Relaxed structures from a DFT study of O on C's site at the C core of the basal 90° Shockley partial in SiC (P63mc)

They can include metastable forms and reference structures, such as a clean host or a free molecule. Learned potentials proposed many of the starting structures, and made any amorphous part.

The defect in the dipole's cell (C447OSi448), relaxed in r2SCAN:
896
Lattice="19.5527 -20.1928 -1.5565 17.7566 20.1928 1.5522 0 0 12.3107" pbc="T T T"
C 8.893 -5.502 -0.067
C 17.564 -17.966 -0.013
Si 19.351 -17.341 -0.007
C 19.442 -15.448 -0.008
Si 15.933 -14.796 -0.01
Si 21.229 -14.82 -0.007
C 15.966 -12.905 -0.011
C 21.275 -12.917 -0.009
Si 14.203 -12.276 -0.012
Si 19.505 -12.286 -0.01
Si 24.835 -12.292 -0.014
C 14.203 -10.403 -0.014
C 19.517 -10.394 -0.01
C 24.857 -10.386 -0.011
Si 12.429 -9.792 -0.016
Si 17.74 -9.766 -0.011
Si 28.431 -9.762 -0.012
Si 23.077 -9.748 -0.01
C 12.414 -7.919 -0.022
C 17.721 -7.874 -0.012
C 23.074 -7.84 -0.008
C 28.441 -7.833 -0.007
Si 8.884 -7.352 -0.038
Si 14.175 -7.29 -0.016
Si 19.491 -7.241 -0.01
Si 24.857 -7.196 -0.007
Si 30.234 -7.209 -0.016
C 14.141 -5.416 -0.015
C 19.441 -5.351 -0.009
C 24.831 -5.285 -0.003
C 30.26 -5.291 -0.02
Si 10.653 -4.9 -0.025
Si 5.409 -4.806 -0.023
Si 15.886 -4.756 -0.01
Si 21.206 -4.706 -0.01
Si 32.08 -4.692 -0.011
Si 26.62 -4.618 0.031
C 10.671 -3.073 -0.016
C 5.489 -2.919 -0.02
C 15.796 -2.866 -0.005
C 21.094 -2.811 -0.013
C 32.161 -2.786 -0.017
Si 14.017 -2.272 -0.004
Si 3.784 -2.235 0.009
Si 19.277 -2.199 -0.008
Si 24.646 -2.115 0.011
Si 30.374 -2.109 -0.029
C 13.836 -0.385 0.017
C 19.07 -0.314 -0.006
C 36.001 -0.305 -0.006
Si 12.062 0.199 0.046
C 26.566 -2.684 0.091
C 4.034 -0.343 0.071
Si 5.898 0.252 0.122
Si 27.17 0.538 0.37
Si 9.569 0.066 1.176
O 9.616 1.721 1.331
C 8.075 -3.02 1.355
Si 25.081 0.536 1.403
C 20.203 -17.979 1.539
Si 22.002 -17.357 1.547
C 22.1 -15.46 1.536
C 16.798 -15.433 1.528
Si 18.575 -14.807 1.53
Si 23.899 -14.839 1.533
C 13.323 -12.883 1.528
C 18.617 -12.911 1.529
C 23.942 -12.927 1.529
Si 16.852 -12.282 1.527
Si 22.168 -12.289 1.53
C 11.548 -10.41 1.525
C 16.858 -10.399 1.527
C 22.185 -10.389 1.529
C 27.537 -10.405 1.528
Si 9.772 -9.806 1.522
Si 15.083 -9.779 1.526
Si 20.404 -9.759 1.529
Si 25.756 -9.749 1.529
C 9.766 -7.941 1.508
C 15.065 -7.897 1.524
C 20.39 -7.86 1.529
C 25.761 -7.829 1.531
Si 11.533 -7.329 1.524
Si 16.827 -7.26 1.528
Si 22.166 -7.222 1.53
Si 27.549 -7.188 1.536
C 11.518 -5.47 1.526
C 6.258 -5.45 1.512
C 16.78 -5.376 1.53
C 22.121 -5.329 1.531
C 27.558 -5.268 1.547
Si 8.031 -4.872 1.453
Si 13.26 -4.806 1.526
Si 18.534 -4.728 1.53
Si 23.895 -4.675 1.534
Si 29.385 -4.658 1.533
C 2.884 -2.868 1.54
C 13.206 -2.926 1.536
C 18.426 -2.836 1.532
C 23.78 -2.78 1.535
C 29.454 -2.76 1.533
Si 11.446 -2.361 1.519
Si 6.375 -2.341 1.519
Si 16.628 -2.223 1.538
Si 21.945 -2.174 1.532
Si 33.114 -2.176 1.527
C 21.701 -0.292 1.529
C 33.354 -0.283 1.501
Si 19.904 0.328 1.538
Si 35.153 0.335 1.524
Si 29.923 0.393 1.524
C 14.42 2.17 1.546
C 19.734 2.221 1.54
Si 10.967 2.668 1.501
Si 16.18 2.819 1.543
Si 21.475 2.867 1.538
Si 31.851 2.893 1.544
C 10.661 4.566 1.532
C 5.22 4.711 1.544
C 16.078 4.71 1.541
C 21.4 4.752 1.544
C 31.915 4.779 1.543
Si 12.466 5.285 1.539
Si 7.022 5.363 1.527
Si 17.846 5.356 1.541
Si 23.149 5.407 1.55
Si 28.424 5.459 1.547
C 12.432 7.202 1.541
C 7.056 7.265 1.533
C 17.801 7.252 1.542
C 23.12 7.286 1.546
C 28.424 7.324 1.542
Si 10.646 7.845 1.541
Si 16.014 7.869 1.543
Si 21.343 7.891 1.543
Si 26.65 7.918 1.547
C 10.655 9.765 1.544
C 16.007 9.763 1.544
C 21.329 9.768 1.541
C 26.643 9.779 1.536
Si 14.228 10.396 1.544
Si 19.558 10.398 1.542
Si 24.867 10.387 1.538
C 14.25 12.304 1.547
C 19.572 12.289 1.543
C 24.866 12.254 1.533
Si 16.039 12.927 1.546
Si 21.347 12.903 1.54
C 16.094 14.822 1.548
C 21.39 14.785 1.541
Si 17.89 15.45 1.548
Si 27.662 -2.094 1.607
C 11.263 -0.5 1.582
C 1.328 -0.317 1.552
C 16.418 -0.337 1.555
Si 3.129 0.306 1.568
Si 14.606 0.276 1.578
C 3.289 2.199 1.555
C 30.078 2.288 1.558
C 24.911 2.388 1.55
Si 5.09 2.805 1.556
Si 26.662 2.993 1.601
C 26.664 4.849 1.572
C 18.001 17.346 1.554
Si 16.252 17.993 1.551
C 6.749 -0.495 1.745
C 28.154 -0.24 1.737
C 8.302 -0.484 2.416
Si 8.823 -2.344 2.89
Si 7.727 2.841 2.863
Si 8.883 -7.337 3.042
C 8.881 -5.476 3.015
Si 10.623 -4.837 3.045
C 10.588 -2.944 3.046
Si 24.687 -2.119 3.044
C 30.816 -0.251 3.015
C 24.415 -0.236 3
Si 22.56 0.361 3.048
C 17.559 -17.965 3.069
Si 19.347 -17.34 3.075
C 19.439 -15.446 3.071
Si 15.943 -14.782 3.068
Si 21.227 -14.818 3.073
C 15.972 -12.897 3.068
C 21.273 -12.916 3.07
Si 14.205 -12.278 3.068
Si 19.504 -12.286 3.069
Si 24.842 -12.298 3.068
C 14.205 -10.405 3.066
C 19.516 -10.394 3.068
C 24.86 -10.389 3.068
Si 12.431 -9.796 3.063
Si 17.739 -9.767 3.067
Si 23.079 -9.75 3.068
Si 28.431 -9.76 3.069
C 12.42 -7.928 3.058
C 17.721 -7.875 3.067
C 23.075 -7.841 3.069
C 28.441 -7.831 3.076
Si 14.177 -7.29 3.063
Si 19.49 -7.242 3.069
Si 24.858 -7.197 3.07
Si 30.234 -7.209 3.077
C 14.143 -5.416 3.065
C 19.439 -5.353 3.07
C 24.833 -5.288 3.07
C 30.263 -5.292 3.084
Si 5.411 -4.808 3.06
Si 15.884 -4.753 3.069
Si 21.204 -4.707 3.07
Si 32.087 -4.7 3.074
Si 26.623 -4.621 3.076
C 5.497 -2.928 3.066
C 15.79 -2.86 3.076
C 21.088 -2.815 3.07
C 32.181 -2.805 3.079
C 26.574 -2.688 3.078
Si 14.004 -2.261 3.082
Si 3.781 -2.242 3.077
Si 19.274 -2.201 3.073
Si 30.411 -2.114 3.07
C 13.741 -0.379 3.137
C 3.96 -0.345 3.107
C 19.06 -0.317 3.071
C 35.99 -0.303 3.076
Si 0.49 0.322 3.096
Si 5.747 0.257 3.142
Si 17.265 0.308 3.085
Si 32.558 0.359 3.052
C 11.744 2.093 3.101
C 5.944 2.15 3.092
C 17.087 2.202 3.083
C 22.359 2.248 3.08
C 32.701 2.254 3.077
C 27.524 2.377 3.147
Si 13.507 2.773 3.1
Si 18.837 2.844 3.078
Si 24.073 2.932 3.1
Si 34.474 2.87 3.078
Si 29.273 2.999 3.092
C 7.901 4.726 3.057
C 13.386 4.67 3.081
C 18.747 4.731 3.08
C 24.032 4.803 3.1
C 29.297 4.851 3.082
Si 9.733 5.258 3.069
Si 15.164 5.333 3.08
Si 20.505 5.376 3.081
Si 25.783 5.447 3.106
Si 31.066 5.436 3.082
C 9.75 7.195 3.073
C 15.122 7.235 3.08
C 20.465 7.265 3.081
C 25.769 7.314 3.09
Si 13.329 7.848 3.081
Si 7.967 7.868 3.079
Si 18.685 7.88 3.081
Si 23.994 7.907 3.084
Si 29.308 7.919 3.081
C 13.329 9.758 3.082
C 18.673 9.767 3.081
C 23.983 9.774 3.078
Si 11.55 10.413 3.082
Si 16.898 10.398 3.082
Si 22.211 10.395 3.08
C 11.567 12.338 3.086
C 16.919 12.296 3.084
C 22.218 12.275 3.078
Si 13.365 12.947 3.084
Si 18.699 12.919 3.083
Si 23.991 12.874 3.071
C 13.411 14.848 3.085
C 18.752 14.809 3.086
Si 20.537 15.431 3.083
Si 15.22 15.465 3.087
C 15.325 17.364 3.088
Si 18.905 17.98 3.094
Si 11.876 0.189 3.186
Si 27.874 0.565 3.442
Si 8.348 0.252 4.241
C 8.753 2.122 4.381
Si 8.025 -4.856 4.548
C 8.065 -2.99 4.481
Si 29.966 0.54 4.472
C 20.208 -17.976 4.614
Si 22.01 -17.354 4.622
C 22.102 -15.458 4.612
C 16.795 -15.434 4.608
Si 18.573 -14.808 4.61
Si 23.902 -14.84 4.608
C 13.319 -12.889 4.607
C 18.616 -12.912 4.608
C 23.942 -12.93 4.606
Si 16.851 -12.281 4.608
Si 22.169 -12.29 4.608
C 11.548 -10.409 4.602
C 16.857 -10.398 4.607
C 22.186 -10.39 4.607
C 27.537 -10.405 4.606
Si 9.772 -9.805 4.597
Si 15.083 -9.776 4.605
Si 20.405 -9.759 4.607
Si 25.757 -9.75 4.607
C 9.766 -7.941 4.581
C 15.065 -7.894 4.604
C 20.393 -7.859 4.607
C 25.76 -7.827 4.61
Si 11.53 -7.323 4.587
Si 16.826 -7.258 4.606
Si 22.17 -7.221 4.608
Si 27.544 -7.178 4.615
C 6.261 -5.452 4.593
C 11.512 -5.458 4.579
C 16.778 -5.374 4.609
C 22.128 -5.324 4.609
C 27.535 -5.244 4.626
Si 13.254 -4.803 4.6
Si 18.532 -4.728 4.609
Si 23.906 -4.668 4.607
Si 29.339 -4.607 4.61
C 2.89 -2.861 4.62
C 13.192 -2.922 4.607
C 18.422 -2.835 4.612
C 23.814 -2.765 4.598
C 29.337 -2.633 4.605
Si 11.425 -2.369 4.618
Si 6.382 -2.281 4.598
Si 16.625 -2.221 4.616
Si 21.957 -2.172 4.602
Si 33.125 -2.176 4.609
C 1.35 -0.316 4.642
C 16.425 -0.335 4.623
C 21.702 -0.292 4.579
C 33.354 -0.284 4.608
Si 14.62 0.28 4.642
Si 19.903 0.328 4.601
Si 35.15 0.336 4.619
Si 25.122 0.388 4.599
C 3.324 2.196 4.649
C 14.426 2.173 4.632
C 19.729 2.22 4.616
C 24.959 2.286 4.631
C 30.135 2.39 4.621
Si 10.673 2.684 4.561
Si 5.146 2.796 4.649
Si 16.181 2.823 4.624
Si 21.469 2.867 4.616
Si 31.884 2.936 4.618
C 10.649 4.613 4.605
C 5.231 4.703 4.63
C 16.078 4.712 4.619
C 21.397 4.753 4.62
C 26.662 4.835 4.648
C 31.935 4.808 4.619
Si 7.037 5.329 4.612
Si 12.45 5.288 4.614
Si 17.845 5.357 4.619
Si 23.143 5.42 4.626
Si 28.424 5.449 4.631
C 7.063 7.247 4.622
C 12.432 7.207 4.618
C 17.801 7.252 4.619
C 23.115 7.294 4.623
C 28.424 7.317 4.622
Si 10.647 7.846 4.614
Si 16.014 7.868 4.62
Si 21.341 7.894 4.621
Si 26.651 7.917 4.625
C 10.654 9.767 4.62
C 16.006 9.763 4.621
C 21.328 9.771 4.619
C 26.643 9.777 4.614
Si 14.228 10.399 4.62
Si 19.557 10.399 4.62
Si 24.868 10.389 4.616
C 14.25 12.307 4.623
C 19.572 12.289 4.621
C 24.868 12.26 4.61
Si 16.039 12.928 4.623
Si 21.347 12.903 4.619
C 16.094 14.823 4.625
C 21.39 14.785 4.619
Si 17.89 15.451 4.626
C 18 17.349 4.632
Si 16.248 17.993 4.63
Si 27.382 -2.065 4.673
C 6.606 -0.383 4.669
Si 3.167 0.304 4.669
Si 26.668 2.975 4.674
C 11.041 -0.536 4.821
C 26.895 -0.233 4.799
C 9.488 -0.526 5.481
Si 8.979 -2.364 5.957
C 17.563 -17.965 6.143
Si 19.35 -17.34 6.149
C 19.441 -15.447 6.148
Si 15.931 -14.795 6.145
Si 21.229 -14.818 6.149
C 15.965 -12.905 6.145
C 21.274 -12.916 6.147
Si 14.202 -12.275 6.144
Si 19.505 -12.285 6.146
Si 24.846 -12.306 6.142
C 14.202 -10.402 6.142
C 19.517 -10.394 6.145
C 24.863 -10.395 6.145
Si 12.428 -9.79 6.14
Si 17.74 -9.765 6.145
Si 23.081 -9.753 6.146
Si 28.431 -9.76 6.144
C 12.413 -7.916 6.134
C 17.722 -7.873 6.144
C 23.076 -7.843 6.147
C 28.442 -7.831 6.149
Si 8.884 -7.346 6.117
Si 14.173 -7.284 6.141
Si 19.491 -7.241 6.146
Si 24.858 -7.197 6.149
Si 30.234 -7.209 6.14
C 8.891 -5.495 6.086
C 14.135 -5.408 6.144
C 19.441 -5.351 6.147
C 30.261 -5.291 6.135
Si 10.646 -4.882 6.131
Si 5.412 -4.801 6.13
Si 15.88 -4.75 6.147
Si 21.206 -4.705 6.146
Si 32.081 -4.692 6.144
C 10.654 -3.049 6.138
C 5.497 -2.912 6.131
C 21.093 -2.81 6.143
C 32.161 -2.786 6.139
Si 19.276 -2.198 6.149
Si 30.374 -2.11 6.127
C 24.238 -0.261 6.103
C 30.637 -0.217 6.079
Si 22.497 0.352 6.128
Si 32.49 0.37 6.125
C 11.677 2.118 6.127
C 22.351 2.247 6.15
Si 7.938 2.736 6.057
Si 13.464 2.788 6.147
C 7.946 4.654 6.131
Si 9.752 5.279 6.146
Si 23.993 12.874 6.15
C 24.831 -5.285 6.153
Si 26.62 -4.618 6.187
C 15.782 -2.859 6.153
C 26.566 -2.684 6.246
Si 13.996 -2.257 6.154
Si 3.792 -2.231 6.163
Si 24.646 -2.115 6.167
C 13.793 -0.369 6.177
C 4.056 -0.339 6.223
C 19.068 -0.313 6.151
C 36.004 -0.304 6.151
Si 11.995 0.228 6.217
Si 0.49 0.324 6.17
Si 17.256 0.309 6.165
C 6.083 2.151 6.181
C 17.081 2.202 6.164
C 32.688 2.255 6.156
C 27.513 2.355 6.226
Si 18.835 2.841 6.159
Si 24.069 2.936 6.153
Si 29.265 2.947 6.175
Si 34.468 2.868 6.16
C 13.38 4.682 6.154
C 18.745 4.729 6.159
C 24.029 4.805 6.158
C 29.29 4.82 6.168
Si 15.16 5.334 6.155
Si 20.504 5.375 6.16
Si 25.783 5.445 6.18
Si 31.059 5.425 6.16
C 9.753 7.208 6.153
C 15.122 7.236 6.157
C 20.464 7.264 6.16
C 25.769 7.313 6.166
Si 7.971 7.87 6.156
Si 13.331 7.854 6.156
Si 18.684 7.879 6.159
Si 23.994 7.907 6.162
Si 29.308 7.921 6.159
C 13.332 9.76 6.158
C 18.672 9.766 6.159
C 23.984 9.774 6.156
Si 11.553 10.409 6.16
Si 16.897 10.398 6.16
Si 22.212 10.395 6.157
C 11.573 12.327 6.164
C 16.918 12.297 6.162
C 22.219 12.276 6.156
Si 13.368 12.944 6.164
Si 18.7 12.92 6.161
C 13.417 14.844 6.167
C 18.754 14.811 6.163
Si 20.54 15.435 6.161
Si 15.223 15.464 6.166
C 15.332 17.362 6.17
Si 18.91 17.981 6.174
Si 5.937 0.255 6.268
Si 27.17 0.538 6.525
Si 9.406 0.216 7.354
C 8.079 -3.012 7.511
Si 8.033 -4.864 7.607
Si 25.082 0.537 7.558
C 8.956 2.102 7.57
C 20.211 -17.978 7.686
Si 22.016 -17.358 7.689
C 22.105 -15.461 7.687
C 16.797 -15.432 7.683
Si 18.573 -14.806 7.684
Si 23.906 -14.845 7.682
C 13.322 -12.882 7.683
C 18.616 -12.911 7.684
C 23.944 -12.933 7.681
Si 16.851 -12.281 7.683
Si 22.17 -12.291 7.684
C 11.547 -10.409 7.68
C 16.857 -10.398 7.682
C 22.187 -10.391 7.685
C 27.538 -10.407 7.681
Si 9.772 -9.804 7.676
Si 15.083 -9.777 7.681
Si 20.405 -9.76 7.684
Si 25.758 -9.752 7.684
C 9.765 -7.939 7.662
C 15.065 -7.895 7.678
C 20.392 -7.861 7.685
C 25.762 -7.83 7.686
Si 11.531 -7.324 7.677
Si 16.826 -7.258 7.682
Si 22.168 -7.224 7.685
Si 27.549 -7.188 7.692
C 11.512 -5.462 7.679
C 6.26 -5.446 7.667
C 16.778 -5.373 7.684
C 22.122 -5.33 7.686
C 27.557 -5.268 7.703
Si 13.246 -4.789 7.681
Si 18.532 -4.727 7.685
Si 23.895 -4.675 7.689
Si 29.385 -4.658 7.688
C 2.89 -2.866 7.694
C 13.173 -2.898 7.692
C 18.421 -2.833 7.687
C 23.781 -2.781 7.69
C 29.454 -2.761 7.688
Si 6.378 -2.344 7.68
Si 11.401 -2.31 7.675
Si 16.619 -2.218 7.693
Si 21.946 -2.174 7.687
Si 33.114 -2.175 7.682
C 11.159 -0.422 7.738
C 1.342 -0.315 7.706
C 16.402 -0.332 7.709
C 21.702 -0.292 7.684
C 33.354 -0.282 7.656
Si 3.151 0.307 7.723
Si 14.579 0.281 7.732
Si 19.906 0.329 7.693
Si 35.153 0.336 7.68
Si 29.922 0.394 7.679
C 3.341 2.199 7.71
C 14.381 2.174 7.701
C 19.737 2.221 7.694
C 30.077 2.288 7.713
C 24.912 2.388 7.705
Si 5.175 2.802 7.707
Si 10.745 2.755 7.668
Si 16.158 2.819 7.698
Si 21.477 2.867 7.693
Si 31.85 2.893 7.699
C 5.238 4.703 7.699
C 10.682 4.657 7.689
C 16.069 4.709 7.696
C 21.4 4.752 7.699
C 26.664 4.849 7.728
C 31.914 4.779 7.699
Si 7.05 5.306 7.676
Si 12.466 5.31 7.695
Si 17.84 5.355 7.696
Si 23.149 5.407 7.705
Si 28.424 5.459 7.703
C 7.072 7.231 7.69
C 12.441 7.221 7.697
C 17.798 7.25 7.697
C 23.119 7.286 7.701
C 28.424 7.324 7.697
Si 10.65 7.849 7.696
Si 16.012 7.867 7.698
Si 21.343 7.891 7.698
Si 26.65 7.919 7.702
C 10.655 9.768 7.7
C 16.006 9.762 7.699
C 21.33 9.769 7.696
C 26.643 9.78 7.692
Si 14.227 10.398 7.7
Si 19.558 10.399 7.698
Si 24.867 10.389 7.693
C 14.251 12.305 7.702
C 19.573 12.29 7.699
C 24.867 12.257 7.687
Si 16.039 12.928 7.702
Si 21.349 12.905 7.696
C 16.095 14.822 7.704
C 21.392 14.787 7.696
Si 17.891 15.45 7.704
C 18.003 17.347 7.71
Si 16.253 17.993 7.708
Si 27.662 -2.094 7.762
Si 26.662 2.993 7.756
C 6.75 -0.508 7.917
C 28.154 -0.24 7.892
C 8.286 -0.511 8.643
Si 8.814 -2.346 9.06
C 17.56 -17.965 9.22
Si 19.348 -17.34 9.223
C 19.44 -15.447 9.223
Si 15.942 -14.782 9.223
Si 21.227 -14.818 9.223
C 15.972 -12.897 9.223
C 21.273 -12.916 9.222
Si 14.205 -12.278 9.223
Si 19.504 -12.286 9.223
Si 24.845 -12.305 9.217
C 14.205 -10.405 9.22
C 19.516 -10.394 9.223
C 24.862 -10.394 9.222
Si 12.431 -9.795 9.217
Si 17.739 -9.767 9.222
Si 23.08 -9.753 9.223
Si 28.431 -9.761 9.223
C 12.42 -7.928 9.21
C 17.721 -7.875 9.221
C 23.076 -7.842 9.224
C 28.442 -7.832 9.231
Si 8.883 -7.337 9.197
Si 14.176 -7.287 9.215
Si 19.49 -7.242 9.223
Si 24.859 -7.198 9.225
Si 30.234 -7.209 9.232
C 8.881 -5.476 9.169
C 14.139 -5.41 9.214
C 19.439 -5.353 9.224
C 24.833 -5.288 9.225
C 30.262 -5.292 9.24
Si 5.411 -4.81 9.217
Si 10.622 -4.832 9.2
Si 15.88 -4.749 9.222
Si 21.204 -4.707 9.224
Si 32.087 -4.7 9.23
Si 26.623 -4.621 9.231
C 5.499 -2.931 9.226
C 10.581 -2.937 9.207
C 15.78 -2.856 9.229
C 21.088 -2.815 9.224
C 32.181 -2.805 9.234
C 26.574 -2.689 9.234
Si 13.99 -2.252 9.235
Si 3.786 -2.242 9.235
Si 19.273 -2.2 9.226
Si 24.687 -2.119 9.199
Si 30.411 -2.114 9.225
C 19.059 -0.316 9.223
C 30.815 -0.251 9.17
C 35.993 -0.303 9.23
C 24.416 -0.236 9.155
Si 0.494 0.323 9.247
Si 17.264 0.309 9.233
Si 22.561 0.361 9.202
Si 32.557 0.359 9.207
C 6.052 2.138 9.239
C 11.649 2.114 9.248
C 17.088 2.203 9.227
C 22.36 2.248 9.235
C 32.7 2.254 9.232
Si 7.927 2.724 9.194
Si 13.454 2.775 9.244
Si 18.838 2.844 9.228
Si 34.472 2.871 9.232
Si 29.273 2.999 9.248
C 7.946 4.644 9.201
C 13.376 4.674 9.237
C 18.746 4.731 9.233
C 29.296 4.851 9.238
Si 9.753 5.272 9.229
Si 15.158 5.331 9.237
Si 20.504 5.377 9.236
Si 31.065 5.436 9.237
C 9.753 7.203 9.236
C 15.121 7.235 9.237
C 20.465 7.265 9.236
C 25.769 7.314 9.245
Si 7.972 7.864 9.231
Si 13.331 7.855 9.238
Si 18.684 7.88 9.235
Si 23.994 7.908 9.239
Si 29.308 7.92 9.236
C 13.33 9.762 9.24
C 18.672 9.767 9.236
C 23.984 9.775 9.233
Si 11.551 10.413 9.239
Si 16.898 10.398 9.237
Si 22.212 10.396 9.235
C 11.567 12.338 9.242
C 16.919 12.297 9.239
C 22.219 12.276 9.234
Si 13.365 12.947 9.24
Si 18.7 12.92 9.238
Si 23.992 12.876 9.226
C 13.411 14.848 9.241
C 18.754 14.81 9.241
Si 20.54 15.432 9.238
Si 15.221 15.465 9.242
C 15.325 17.364 9.243
Si 18.911 17.981 9.249
C 13.711 -0.37 9.29
C 3.971 -0.344 9.268
Si 5.767 0.247 9.308
Si 11.828 0.215 9.334
C 27.524 2.377 9.303
Si 24.074 2.932 9.255
C 24.032 4.804 9.255
Si 25.783 5.448 9.261
Si 27.874 0.565 9.597
Si 8.339 0.231 10.498
C 8.059 -3.007 10.645
Si 29.966 0.539 10.627
C 9.766 -7.943 10.736
Si 11.531 -7.326 10.74
C 6.258 -5.457 10.75
C 11.514 -5.464 10.73
Si 8.022 -4.867 10.706
C 21.702 -0.292 10.733
C 20.203 -17.978 10.761
Si 22.001 -17.354 10.763
C 22.1 -15.459 10.761
C 16.796 -15.435 10.762
Si 18.574 -14.809 10.764
Si 23.899 -14.84 10.757
C 13.319 -12.889 10.762
C 18.617 -12.912 10.763
C 23.942 -12.929 10.757
Si 16.852 -12.281 10.763
Si 22.168 -12.29 10.761
C 11.548 -10.41 10.756
C 16.857 -10.398 10.761
C 22.185 -10.39 10.762
C 27.537 -10.407 10.758
Si 9.773 -9.806 10.751
Si 15.083 -9.777 10.758
Si 20.405 -9.759 10.761
Si 25.757 -9.75 10.761
C 15.065 -7.895 10.755
C 20.393 -7.858 10.762
C 25.76 -7.828 10.765
Si 16.826 -7.259 10.759
Si 22.169 -7.22 10.763
Si 27.544 -7.179 10.77
C 16.779 -5.375 10.76
C 22.128 -5.323 10.763
C 27.535 -5.245 10.781
Si 13.257 -4.807 10.754
Si 18.533 -4.728 10.762
Si 23.906 -4.668 10.762
Si 29.339 -4.607 10.765
C 2.888 -2.862 10.774
C 13.199 -2.928 10.763
C 18.424 -2.836 10.764
C 23.814 -2.765 10.753
C 29.337 -2.633 10.761
Si 11.433 -2.378 10.774
Si 6.379 -2.292 10.766
Si 16.627 -2.222 10.766
Si 21.957 -2.172 10.756
Si 33.125 -2.176 10.764
Si 27.382 -2.065 10.829
C 1.348 -0.316 10.795
C 16.429 -0.336 10.771
C 33.354 -0.284 10.762
Si 3.163 0.303 10.82
Si 14.627 0.279 10.782
Si 19.903 0.328 10.753
Si 35.151 0.336 10.772
Si 25.122 0.388 10.754
C 8.755 2.101 10.798
C 3.328 2.194 10.785
C 14.44 2.173 10.756
C 19.729 2.22 10.768
C 24.959 2.286 10.787
C 30.135 2.39 10.777
Si 10.679 2.676 10.787
Si 5.154 2.79 10.78
Si 16.189 2.823 10.764
Si 21.469 2.867 10.77
Si 31.884 2.936 10.773
Si 26.668 2.974 10.83
C 10.651 4.61 10.777
C 5.236 4.696 10.777
C 16.08 4.713 10.773
C 21.397 4.753 10.774
C 26.661 4.835 10.803
C 31.934 4.808 10.774
Si 7.046 5.304 10.753
Si 12.451 5.287 10.775
Si 17.847 5.358 10.773
Si 23.143 5.42 10.781
Si 28.424 5.449 10.786
C 7.068 7.231 10.763
C 12.433 7.207 10.775
C 17.801 7.253 10.775
C 23.116 7.294 10.778
C 28.424 7.317 10.778
Si 10.647 7.844 10.777
Si 16.014 7.869 10.775
Si 21.341 7.894 10.775
Si 26.65 7.917 10.78
C 10.654 9.765 10.778
C 16.007 9.763 10.776
C 21.328 9.771 10.774
C 26.643 9.778 10.769
Si 14.228 10.399 10.778
Si 19.557 10.399 10.775
Si 24.868 10.389 10.77
C 14.25 12.307 10.779
C 19.572 12.289 10.776
C 24.868 12.26 10.764
Si 16.04 12.928 10.778
Si 21.347 12.903 10.774
C 16.095 14.823 10.78
C 21.39 14.784 10.775
Si 17.891 15.451 10.78
C 18.001 17.35 10.786
Si 16.25 17.994 10.784
C 6.592 -0.397 10.855
C 11.057 -0.549 10.981
C 26.895 -0.233 10.954
C 9.52 -0.579 11.665
Si 8.989 -2.409 12.114
C 30.638 -0.218 12.234
C 24.238 -0.261 12.258
Si 0.485 0.323 12.322
Si 17.26 0.308 12.316
Si 22.495 0.352 12.283
Si 32.491 0.37 12.28
C 5.973 2.145 12.341
C 11.812 2.102 12.259
C 17.086 2.201 12.312
C 22.35 2.247 12.305
C 32.689 2.255 12.311
Si 13.538 2.79 12.283
Si 18.838 2.841 12.311
Si 24.068 2.936 12.308
Si 29.265 2.947 12.331
Si 34.47 2.867 12.314
C 7.921 4.693 12.306
C 13.396 4.681 12.309
C 18.747 4.73 12.313
C 24.029 4.805 12.313
C 29.29 4.82 12.324
Si 9.741 5.257 12.308
Si 15.17 5.339 12.312
Si 20.505 5.375 12.314
Si 25.782 5.445 12.335
Si 31.059 5.425 12.315
C 9.751 7.194 12.317
C 15.125 7.238 12.314
C 20.465 7.264 12.314
C 25.769 7.313 12.321
Si 13.33 7.847 12.313
Si 7.969 7.866 12.306
Si 18.685 7.88 12.314
Si 23.994 7.907 12.317
Si 29.308 7.921 12.314
C 13.331 9.755 12.316
C 18.673 9.767 12.314
C 23.984 9.774 12.31
Si 11.553 10.408 12.316
Si 16.898 10.398 12.315
Si 22.211 10.394 12.312
C 11.573 12.327 12.319
C 16.918 12.297 12.317
C 22.217 12.274 12.311
Si 13.368 12.944 12.32
Si 18.699 12.92 12.316
Si 23.991 12.87 12.306
C 13.417 14.844 12.323
C 18.753 14.81 12.318
Si 20.539 15.433 12.316
Si 15.223 15.464 12.321
C 15.332 17.362 12.324
Si 18.909 17.981 12.328
C 27.513 2.355 12.382
Si 7.758 2.8 12.471
